Relaxed surfaces of Pt3P3S3Cl (Cc)

Miller indices refer to the conventional cell with roughly a = 26.5 Å, b = 5.6 Å, c = 5.7 Å, beta = 94.0°. A slab's termination, or an adsorbate's site, needn't be the most stable one. Unless it was free, the lattice is the bulk crystal's, which may come from another functional.

A (100) slab (2 Cl, 6 P, 6 Pt and 6 S atoms), relaxed in r2SCAN with the first 8 atoms held:
20
Lattice="5.6264 0 0 0 5.6695 0 0 0 24.3537" pbc="T T F"
Cl 1.169 2.132 10.121
Cl 4.457 4.967 10.121
S 3.58 2.234 13.021
S 2.047 5.069 13.021
Pt 1.389 1.595 13.605
Pt 4.237 4.43 13.605
P 4.884 0.894 14.026
P 0.742 3.729 14.026
S 3.588 0.325 7.11
S 2.038 3.16 7.11
Pt 4.252 2.523 7.696
Pt 1.374 5.357 7.696
P 0.741 1.817 8.13
P 4.886 4.652 8.13
P 4.884 1.266 16.24
P 0.742 4.101 16.24
Pt 1.39 0.566 16.656
Pt 4.237 3.401 16.656
S 2.049 2.761 17.238
S 3.578 5.595 17.238

A (010) slab (10 Cl, 30 P, 30 Pt and 30 S atoms), relaxed in r2SCAN:
100
Lattice="5.6695 0 0 -2.1783 26.202 0 0 0 29.573" pbc="T T F"
S 4.365 5.449 7.007
S 2.135 9.439 7.004
S 0.252 25.674 7.133
Pt 0.874 5.938 7.842
Pt -0.043 8.943 7.838
Pt 2.439 26.191 7.941
Cl 1.413 2.459 8.125
P 3.088 6.33 8.382
P 3.413 8.556 8.38
P 1.155 0.414 8.45
S 3.296 18.543 9.831
S 1.077 22.561 9.824
P 0.211 6.329 9.896
P 0.62 8.568 9.893
S 1.39 12.516 9.917
P 3.979 0.407 9.979
Cl 4.345 2.383 10.362
Pt 3.767 5.9 10.536
Pt 2.734 9.001 10.53
Pt -0.323 26.153 10.573
Pt 3.573 13.036 10.719
Pt -0.2 19.048 10.652
Pt -1.099 22.065 10.652
Cl 0.362 15.521 10.843
S 1.572 5.35 11.189
S -0.745 9.538 11.191
P 0.11 13.485 11.214
P 2.016 19.435 11.192
P 2.357 21.665 11.192
S 3.171 25.556 11.219
S 2.101 9.568 12.749
P 2.932 13.531 12.743
P -0.861 19.426 12.711
P -0.44 21.66 12.707
S 4.397 5.316 12.752
S 0.326 25.552 12.784
Cl 3.294 15.518 13.073
Pt 0.921 5.923 13.392
Pt -0.091 8.969 13.393
Pt 0.805 13.09 13.353
Pt 2.686 19.014 13.353
Pt 1.681 22.079 13.35
Pt 2.523 26.16 13.42
Cl 1.498 2.392 13.603
P 1.165 0.404 14.045
P 3.061 6.334 14.043
P 3.437 8.552 14.043
S 4.295 12.502 14.001
S 0.492 18.439 13.992
S -1.798 22.637 13.996
P 4 0.404 15.528
P 0.227 6.334 15.53
P 0.602 8.552 15.53
S 1.46 12.502 15.572
S 3.327 18.439 15.581
S 1.037 22.637 15.577
Cl 4.333 2.392 15.97
Pt 3.756 5.923 16.181
Pt 2.743 8.969 16.18
Pt 3.64 13.09 16.22
Pt -0.149 19.014 16.22
Pt -1.154 22.079 16.223
Pt -0.312 26.16 16.153
Cl 0.459 15.518 16.5
S 1.562 5.316 16.821
S -0.734 9.568 16.824
P 0.098 13.531 16.83
S 3.161 25.552 16.789
P 1.974 19.426 16.862
P 2.394 21.66 16.866
S 4.407 5.35 18.384
S 2.09 9.538 18.382
P 2.944 13.485 18.359
P -0.819 19.435 18.381
P -0.478 21.665 18.381
S 0.336 25.556 18.354
Cl 3.197 15.521 18.73
Pt 0.739 13.036 18.854
Pt 2.635 19.048 18.921
Pt 1.736 22.065 18.921
Pt 0.933 5.9 19.037
Pt -0.101 9.001 19.043
Pt 2.512 26.153 19
Cl 1.51 2.383 19.211
P 1.145 0.407 19.594
P 3.046 6.329 19.677
P 3.455 8.568 19.68
S 4.224 12.516 19.656
S 0.461 18.543 19.742
S -1.758 22.561 19.749
P 3.989 0.414 21.123
P 0.253 6.33 21.191
P 0.578 8.556 21.193
Cl 4.248 2.459 21.448
Pt -0.395 26.191 21.632
Pt 3.708 5.938 21.731
Pt 2.792 8.943 21.735
S 3.087 25.674 22.44
S 1.53 5.449 22.566
S -0.7 9.439 22.569

A (100) slab (2 Cl, 6 P, 6 Pt and 6 S atoms), relaxed in r2SCAN with the first 8 atoms held:
20
Lattice="5.6264 0 0 0 5.6695 0 0 0 24.4219" pbc="T T F"
P 0.741 0.604 10.332
P 4.885 3.439 10.332
Pt 1.387 2.737 10.758
Pt 4.24 5.571 10.758
S 3.576 2.096 11.333
S 2.05 4.93 11.333
S 0.772 1.414 14.301
S 4.854 4.249 14.301
S 2.048 1.578 7.118
S 3.578 4.412 7.118
Pt 4.237 0.938 7.7
Pt 1.389 3.773 7.7
P 0.742 0.237 8.116
P 4.884 3.072 8.116
Pt 4.184 0.777 14.882
Pt 1.442 3.611 14.882
P 2.071 0.072 15.323
P 3.556 2.906 15.323
Cl 1.628 0.399 17.304
Cl 3.999 3.233 17.304

A (510) slab (6 Cl, 18 P, 18 Pt and 18 S atoms), relaxed in r2SCAN with the first 26 atoms held:
60
Lattice="5.6695 0 0 -1.0892 19.2221 0 0 0 28.2583" pbc="T T F"
S 2.234 18.863 11.431
Pt 2.522 10.616 11.823
P 5.184 3.913 11.854
Pt 4.43 18.78 12.307
Pt 1.648 3.732 12.606
P 4.651 10.455 12.576
P 0.894 18.593 13.056
S 3.841 3.638 13.479
P 1.816 9.372 13.585
S 3.16 7.726 13.727
Pt -0.313 8.609 13.693
Cl 4.967 12.128 13.742
P 3.729 17.507 14.067
S -0.601 15.867 14.221
Pt 1.595 16.747 14.2
S 1.006 2.521 14.519
Pt 4.482 1.644 14.55
P 2.349 0.881 14.678
S 0.325 6.596 14.779
Cl 2.132 10.416 15.336
S 2.234 14.746 15.266
Pt 2.522 6.499 15.658
P 4.095 19.018 15.689
Pt 4.43 14.663 16.141
P 4.651 6.338 16.411
Pt 0.558 18.837 16.441
S 0.26 14.91 7.214
S 3.282 3.947 7.622
Pt 2.442 14.675 8.146
Pt 5.455 3.671 8.556
P 4.651 14.58 8.796
P 2.002 3.531 9.202
P 1.805 13.453 9.83
S 3.172 11.828 9.892
Pt -0.319 12.711 9.905
Cl -0.751 16.209 10.074
P 4.791 2.401 10.215
Pt 2.681 1.653 10.345
S 0.491 0.795 10.388
S 1.048 6.655 10.569
P 2.326 5.036 10.843
Pt 4.536 5.711 10.777
S 0.321 10.666 10.945
Cl 2.181 14.508 11.543
P 0.875 14.475 16.877
S 2.758 18.768 17.318
Pt 5.295 4.49 17.366
P 1.828 5.165 17.374
S 3.108 3.545 17.507
Cl 5.026 7.909 17.652
P 3.746 13.367 17.914
Pt 1.532 12.702 17.992
S -0.647 11.754 18.194
Pt 3.392 16.75 18.399
S -0.085 17.608 18.36
P 1.28 15.994 18.52
Cl 2.085 6.201 19.154
P 4.071 14.876 19.544
Pt 0.617 14.737 20.19
S 2.791 14.462 21.125

A (310) slab (6 Cl, 18 P, 18 Pt and 18 S atoms), relaxed in r2SCAN with the first 23 atoms held:
60
Lattice="5.6695 0 0 -1.0892 15.5841 0 0 0 29.5435" pbc="T T F"
S 3.323 15.068 11.84
Pt -0.151 15.204 12.709
S 4.93 3.863 12.841
Cl 3.221 10.889 12.974
S 1.414 7.049 13.374
P 1.983 15.207 13.481
S 2.096 3.036 14.124
Pt 3.611 7.172 14.249
Pt -0.098 2.194 14.37
P 3.439 1.486 14.682
P -0.852 14.403 14.729
P 0.07 7.201 15.019
Pt 2.684 13.699 15.045
S 0.489 12.852 15.281
Cl 0.386 9.109 15.737
P 0.604 0.683 15.929
P 2.905 6.399 16.264
Pt 0.776 5.687 16.555
S 3.323 12.021 16.57
Pt 2.737 0.692 16.702
S 4.249 4.839 16.805
S 4.93 0.816 17.571
Cl 3.221 7.842 17.704
S 4.389 2.761 7.115
Pt 0.892 2.723 8.086
P 3.108 2.747 8.749
S 1.324 10.154 8.671
S 2.153 6.114 9.28
Pt 3.512 10.154 9.635
Pt -0.029 5.253 9.729
P 0.226 1.902 10.007
P 3.429 4.618 9.956
Pt 3.784 1.199 10.312
P 0.049 10.241 10.287
S 1.591 0.378 10.557
Cl 0.3 12.15 11.097
P 0.627 3.782 11.218
P 2.876 9.424 11.585
Pt 0.752 8.727 11.841
Pt 2.74 3.792 11.984
S 4.249 7.875 12.075
Pt -0.153 12.121 17.436
S 1.423 3.989 18.083
P 1.962 12.131 18.197
S 0.997 15.528 18.854
Pt 3.601 4.099 18.96
Pt 4.477 14.718 19.12
P 2.364 14.009 19.417
P 4.834 11.309 19.473
P 0.056 4.128 19.708
Pt 2.62 10.689 19.714
S 0.441 9.822 20.154
Cl 0.424 5.958 20.526
P -0.513 13.177 20.683
P 2.902 3.23 20.951
Pt 0.697 2.577 21.099
Pt 1.702 13.209 21.347
S 4.181 1.698 21.484
S 3.88 13.17 22.319
Cl 3.146 4.681 22.414
